Relaxed structures: P-3m1 MgAl2C2(0001) on Ibam SiS2(010)

10 cells of MgAl2C2(0001) on 3 of SiS2(010), with [1-100] along [100]; the film is strained by −1.5% and −4.3% in the plane and +1.4% along its normal. The learned potential PET-MAD placed the film on the substrate, for up to three pairs of terminations. DFT then relaxed up to 6 Å on each side of the interface, with the rest of the substrate held and the rest of the film rigid, and the same atoms of each slab alone.

The interface (80 Al, 80 C, 40 Mg, 48 S and 24 Si atoms), relaxed in r2SCAN+rVV10:
272
Lattice="0 5.5796 0 -16.5736 0 0 0 0 56" pbc="T T F"
S -13.813 1.646 7.479
S -8.289 1.646 7.479
S -2.764 1.646 7.479
S -11.052 3.941 7.483
S -5.527 3.941 7.483
S -0.003 3.941 7.483
Si -15.195 2.792 8.633
Si -12.433 2.793 8.633
Si -9.671 2.792 8.633
Si -6.908 2.793 8.633
Si -4.146 2.792 8.633
Si -1.384 2.793 8.633
S -11.052 1.631 9.769
S -5.527 1.631 9.769
S -0.002 1.631 9.769
S -13.814 3.947 9.775
S -8.29 3.947 9.775
S -2.765 3.947 9.775
S -13.811 1.167 12.343
S -8.287 1.167 12.343
S -2.762 1.167 12.343
S -11.049 4.412 12.343
S -5.524 4.412 12.343
S 0 4.412 12.343
Si -15.193 0 13.471
Si -12.43 0 13.471
Si -9.668 0 13.471
Si -6.906 0 13.471
Si -4.143 0 13.471
Si -1.381 0 13.471
S -11.049 1.167 14.599
S -5.524 1.167 14.599
S 0 1.167 14.599
S -13.811 4.412 14.599
S -8.287 4.412 14.599
S -2.762 4.412 14.599
S -13.811 1.623 17.09
S -8.287 1.623 17.09
S -2.762 1.623 17.09
S -11.049 3.957 17.09
S -5.524 3.957 17.09
S 0 3.957 17.09
Si -15.193 2.79 18.218
Si -12.43 2.79 18.218
Si -9.668 2.79 18.218
Si -6.906 2.79 18.218
Si -4.143 2.79 18.218
Si -1.381 2.79 18.218
S -11.049 1.623 19.346
S -5.524 1.623 19.346
S 0 1.623 19.346
S -13.811 3.957 19.346
S -8.287 3.957 19.346
S -2.762 3.957 19.346
S -8.276 1.131 21.671
S -2.781 1.134 21.671
S -5.527 4.304 21.686
S -16.485 4.468 21.747
S -11.146 4.465 21.748
S -13.813 1.352 21.824
Si -6.907 5.508 22.776
Si -4.15 5.51 22.776
Si -9.671 5.573 22.809
Si -1.386 5.576 22.809
Si -15.195 0.136 22.905
Si -12.434 0.134 22.906
S -5.529 1.126 23.877
S -8.311 4.324 23.877
S -2.745 4.327 23.878
S -10.951 1.243 23.985
S -0.104 1.246 23.983
S -13.816 4.606 24.097
Al -13.82 1.168 27.005
Al -10.514 1.171 26.955
Al -7.186 1.175 26.995
Al -3.88 1.175 26.995
Al -0.552 1.171 26.955
Al -15.474 3.969 26.997
Al -12.166 3.969 26.997
Al -8.842 3.978 26.958
Al -5.533 3.975 26.994
Al -2.223 3.978 26.958
C -8.852 0.271 27.441
C -2.214 0.271 27.441
C -10.501 3.056 27.401
C -7.19 3.056 27.425
C -3.876 3.056 27.425
C -0.565 3.056 27.401
C -15.477 0.261 27.472
C -12.163 0.261 27.472
C -5.533 0.262 27.488
C -13.82 3.045 27.453
Mg -15.478 2.07 29.014
Mg -12.162 2.07 29.014
Mg -8.857 2.082 28.995
Mg -5.533 2.076 29.018
Mg -2.21 2.082 28.995
Mg -13.82 4.869 29.021
Mg -10.501 4.878 28.999
Mg -7.19 4.87 29.012
Mg -3.876 4.87 29.012
Mg -0.565 4.878 28.999
C -13.82 1.099 30.581
C -10.506 1.103 30.57
C -7.191 1.101 30.575
C -3.876 1.101 30.574
C -0.56 1.103 30.57
C -15.477 3.889 30.573
C -12.163 3.889 30.573
C -8.848 3.892 30.565
C -5.533 3.889 30.575
C -2.218 3.892 30.565
Al -8.849 0.193 31.05
Al -2.218 0.193 31.05
Al -15.479 0.19 31.054
Al -12.162 0.19 31.054
Al -5.533 0.19 31.053
Al -13.82 2.979 31.055
Al -10.505 2.983 31.051
Al -7.193 2.981 31.052
Al -3.874 2.981 31.052
Al -0.562 2.983 31.051
Al -13.82 1.097 32.817
Al -10.505 1.097 32.817
Al -7.191 1.097 32.817
Al -3.876 1.097 32.817
Al -0.561 1.097 32.817
Al -15.477 3.886 32.817
Al -12.163 3.886 32.817
Al -8.848 3.886 32.817
Al -5.533 3.886 32.817
Al -2.219 3.886 32.817
C -15.477 0.187 33.3
C -12.163 0.187 33.3
C -8.848 0.187 33.3
C -5.533 0.187 33.3
C -2.219 0.187 33.3
C -13.82 2.977 33.3
C -10.505 2.977 33.3
C -7.191 2.977 33.3
C -3.876 2.977 33.3
C -0.561 2.977 33.3
Mg -15.477 2.032 34.858
Mg -12.162 2.032 34.858
Mg -8.848 2.032 34.858
Mg -5.533 2.032 34.858
Mg -2.218 2.032 34.858
Mg -13.819 4.822 34.858
Mg -10.505 4.822 34.858
Mg -7.19 4.822 34.858
Mg -3.875 4.822 34.858
Mg -0.561 4.822 34.858
C -13.82 1.087 36.417
C -10.506 1.087 36.417
C -7.191 1.087 36.417
C -3.876 1.087 36.417
C -0.561 1.087 36.417
C -15.478 3.877 36.417
C -12.163 3.877 36.417
C -8.848 3.877 36.417
C -5.534 3.877 36.417
C -2.219 3.877 36.417
Al -15.477 0.177 36.899
Al -12.163 0.177 36.899
Al -8.848 0.177 36.899
Al -5.533 0.177 36.899
Al -2.219 0.177 36.899
Al -13.82 2.967 36.899
Al -10.505 2.967 36.899
Al -7.191 2.967 36.899
Al -3.876 2.967 36.899
Al -0.561 2.967 36.899
Al -13.82 1.097 38.656
Al -10.505 1.097 38.656
Al -7.191 1.097 38.656
Al -3.876 1.097 38.656
Al -0.561 1.097 38.656
Al -15.477 3.886 38.656
Al -12.163 3.886 38.656
Al -8.848 3.886 38.656
Al -5.533 3.886 38.656
Al -2.219 3.886 38.656
C -15.477 0.187 39.139
C -12.163 0.187 39.139
C -8.848 0.187 39.139
C -5.533 0.187 39.139
C -2.219 0.187 39.139
C -13.82 2.977 39.139
C -10.505 2.977 39.139
C -7.191 2.977 39.139
C -3.876 2.977 39.139
C -0.561 2.977 39.139
Mg -15.477 2.032 40.697
Mg -12.162 2.032 40.697
Mg -8.848 2.032 40.697
Mg -5.533 2.032 40.697
Mg -2.218 2.032 40.697
Mg -13.819 4.822 40.697
Mg -10.505 4.822 40.697
Mg -7.19 4.822 40.697
Mg -3.875 4.822 40.697
Mg -0.561 4.822 40.697
C -13.82 1.087 42.256
C -10.506 1.087 42.256
C -7.191 1.087 42.256
C -3.876 1.087 42.256
C -0.561 1.087 42.256
C -15.478 3.877 42.256
C -12.163 3.877 42.256
C -8.848 3.877 42.256
C -5.534 3.877 42.256
C -2.219 3.877 42.256
Al -15.477 0.177 42.738
Al -12.163 0.177 42.738
Al -8.848 0.177 42.738
Al -5.533 0.177 42.738
Al -2.219 0.177 42.738
Al -13.82 2.967 42.738
Al -10.505 2.967 42.738
Al -7.191 2.967 42.738
Al -3.876 2.967 42.738
Al -0.561 2.967 42.738
Al -13.821 1.081 44.502
Al -10.506 1.081 44.502
Al -7.192 1.081 44.502
Al -3.877 1.081 44.502
Al -0.562 1.081 44.502
Al -15.479 3.871 44.502
Al -12.164 3.871 44.502
Al -8.849 3.871 44.502
Al -5.534 3.871 44.502
Al -2.22 3.871 44.502
C -15.478 0.171 44.976
C -12.164 0.171 44.976
C -8.849 0.171 44.976
C -5.534 0.171 44.976
C -2.219 0.171 44.976
C -13.821 2.961 44.976
C -10.506 2.961 44.976
C -7.191 2.961 44.976
C -3.877 2.961 44.976
C -0.562 2.961 44.976
Mg -15.478 1.982 46.543
Mg -12.163 1.982 46.543
Mg -8.848 1.982 46.543
Mg -5.533 1.982 46.543
Mg -2.219 1.982 46.543
Mg -13.82 4.772 46.543
Mg -10.505 4.772 46.543
Mg -7.191 4.772 46.543
Mg -3.876 4.772 46.543
Mg -0.561 4.772 46.543
C -13.822 1.007 48.114
C -10.507 1.007 48.114
C -7.193 1.007 48.114
C -3.878 1.007 48.114
C -0.563 1.007 48.114
C -15.479 3.797 48.114
C -12.165 3.797 48.114
C -8.85 3.797 48.114
C -5.535 3.797 48.114
C -2.221 3.797 48.114
Al -15.48 0.095 48.583
Al -12.165 0.095 48.583
Al -8.85 0.095 48.583
Al -5.536 0.095 48.583
Al -2.221 0.095 48.583
Al -13.822 2.884 48.583
Al -10.508 2.884 48.583
Al -7.193 2.884 48.583
Al -3.878 2.884 48.583
Al -0.564 2.884 48.583

The strained slab of P-3m1 MgAl2C2(0001) alone (80 Al, 80 C and 40 Mg atoms), relaxed in r2SCAN+rVV10:
200
Lattice="0 5.5796 0 -16.5736 0 0 0 0 35.84" pbc="T T F"
Al -13.821 1.183 7.125
Al -10.506 1.183 7.125
Al -7.191 1.183 7.125
Al -3.877 1.183 7.125
Al -0.562 1.182 7.125
Al -15.478 3.973 7.125
Al -12.164 3.972 7.125
Al -8.849 3.973 7.125
Al -5.534 3.972 7.125
Al -2.22 3.972 7.125
C -15.479 0.269 7.587
C -12.164 0.269 7.587
C -8.849 0.269 7.587
C -5.534 0.269 7.587
C -2.22 0.269 7.587
C -13.821 3.058 7.587
C -10.506 3.059 7.587
C -7.192 3.058 7.587
C -3.877 3.058 7.587
C -0.562 3.058 7.587
Mg -15.479 2.083 9.151
Mg -12.164 2.083 9.151
Mg -8.85 2.083 9.151
Mg -5.535 2.083 9.151
Mg -2.22 2.083 9.151
Mg -13.822 4.873 9.151
Mg -10.507 4.873 9.151
Mg -7.192 4.873 9.151
Mg -3.878 4.873 9.151
Mg -0.563 4.873 9.151
C -13.822 1.103 10.717
C -10.507 1.104 10.716
C -7.193 1.103 10.716
C -3.878 1.103 10.717
C -0.563 1.103 10.717
C -15.479 3.893 10.717
C -12.165 3.893 10.716
C -8.849 3.893 10.716
C -5.535 3.893 10.716
C -2.22 3.893 10.717
Al -15.479 0.194 11.196
Al -12.164 0.194 11.196
Al -8.85 0.194 11.196
Al -5.535 0.194 11.196
Al -2.22 0.194 11.196
Al -13.822 2.983 11.196
Al -10.507 2.984 11.196
Al -7.192 2.983 11.196
Al -3.878 2.984 11.196
Al -0.563 2.984 11.196
Al -13.822 1.098 12.961
Al -10.507 1.098 12.961
Al -7.192 1.098 12.961
Al -3.878 1.098 12.961
Al -0.563 1.098 12.961
Al -15.479 3.888 12.961
Al -12.164 3.888 12.961
Al -8.85 3.888 12.961
Al -5.535 3.888 12.961
Al -2.22 3.888 12.961
C -15.479 0.188 13.444
C -12.165 0.188 13.444
C -8.85 0.188 13.444
C -5.535 0.188 13.444
C -2.22 0.188 13.444
C -13.822 2.978 13.444
C -10.507 2.978 13.444
C -7.192 2.978 13.444
C -3.878 2.978 13.444
C -0.563 2.978 13.444
Mg -15.479 2.033 15.002
Mg -12.164 2.033 15.002
Mg -8.849 2.033 15.002
Mg -5.535 2.033 15.002
Mg -2.22 2.033 15.002
Mg -13.821 4.823 15.002
Mg -10.507 4.823 15.002
Mg -7.192 4.823 15.002
Mg -3.877 4.823 15.002
Mg -0.562 4.823 15.002
C -13.822 1.088 16.561
C -10.507 1.088 16.561
C -7.193 1.088 16.561
C -3.878 1.088 16.561
C -0.563 1.088 16.561
C -15.479 3.878 16.561
C -12.165 3.878 16.561
C -8.85 3.878 16.561
C -5.535 3.878 16.561
C -2.221 3.878 16.561
Al -15.479 0.178 17.043
Al -12.165 0.178 17.043
Al -8.85 0.178 17.043
Al -5.535 0.178 17.043
Al -2.22 0.178 17.043
Al -13.822 2.968 17.043
Al -10.507 2.968 17.043
Al -7.192 2.968 17.043
Al -3.878 2.968 17.043
Al -0.563 2.968 17.043
Al -13.822 1.098 18.8
Al -10.507 1.098 18.8
Al -7.192 1.098 18.8
Al -3.878 1.098 18.8
Al -0.563 1.098 18.8
Al -15.479 3.888 18.8
Al -12.164 3.888 18.8
Al -8.85 3.888 18.8
Al -5.535 3.888 18.8
Al -2.22 3.888 18.8
C -15.479 0.188 19.283
C -12.165 0.188 19.283
C -8.85 0.188 19.283
C -5.535 0.188 19.283
C -2.22 0.188 19.283
C -13.822 2.978 19.283
C -10.507 2.978 19.283
C -7.192 2.978 19.283
C -3.878 2.978 19.283
C -0.563 2.978 19.283
Mg -15.479 2.033 20.84
Mg -12.164 2.033 20.84
Mg -8.849 2.033 20.84
Mg -5.535 2.033 20.84
Mg -2.22 2.033 20.84
Mg -13.821 4.823 20.84
Mg -10.507 4.823 20.84
Mg -7.192 4.823 20.84
Mg -3.877 4.823 20.84
Mg -0.562 4.823 20.84
C -13.822 1.088 22.399
C -10.507 1.088 22.399
C -7.193 1.088 22.399
C -3.878 1.088 22.399
C -0.563 1.088 22.399
C -15.479 3.878 22.399
C -12.165 3.878 22.399
C -8.85 3.878 22.399
C -5.535 3.878 22.399
C -2.221 3.878 22.399
Al -15.479 0.178 22.882
Al -12.165 0.178 22.882
Al -8.85 0.178 22.882
Al -5.535 0.178 22.882
Al -2.22 0.178 22.882
Al -13.822 2.968 22.882
Al -10.507 2.968 22.882
Al -7.192 2.968 22.882
Al -3.878 2.968 22.882
Al -0.563 2.968 22.882
Al -13.823 1.083 24.646
Al -10.508 1.083 24.646
Al -7.194 1.083 24.646
Al -3.879 1.083 24.646
Al -0.564 1.083 24.646
Al -15.48 3.872 24.646
Al -12.166 3.872 24.646
Al -8.851 3.872 24.646
Al -5.536 3.872 24.646
Al -2.221 3.872 24.646
C -15.48 0.173 25.12
C -12.165 0.173 25.12
C -8.851 0.173 25.12
C -5.536 0.173 25.12
C -2.221 0.173 25.12
C -13.823 2.963 25.12
C -10.508 2.963 25.12
C -7.193 2.963 25.12
C -3.878 2.963 25.12
C -0.564 2.963 25.12
Mg -15.479 1.984 26.687
Mg -12.165 1.984 26.687
Mg -8.85 1.984 26.687
Mg -5.535 1.984 26.687
Mg -2.22 1.984 26.687
Mg -13.822 4.773 26.687
Mg -10.507 4.773 26.687
Mg -7.193 4.773 26.687
Mg -3.878 4.773 26.687
Mg -0.563 4.773 26.687
C -13.824 1.009 28.258
C -10.509 1.009 28.258
C -7.194 1.009 28.258
C -3.88 1.009 28.258
C -0.565 1.009 28.258
C -15.481 3.798 28.258
C -12.167 3.798 28.258
C -8.852 3.798 28.258
C -5.537 3.798 28.258
C -2.222 3.798 28.258
Al -15.482 0.096 28.727
Al -12.167 0.096 28.727
Al -8.852 0.096 28.727
Al -5.537 0.096 28.727
Al -2.223 0.096 28.727
Al -13.824 2.886 28.727
Al -10.509 2.886 28.727
Al -7.195 2.886 28.727
Al -3.88 2.886 28.727
Al -0.565 2.886 28.727
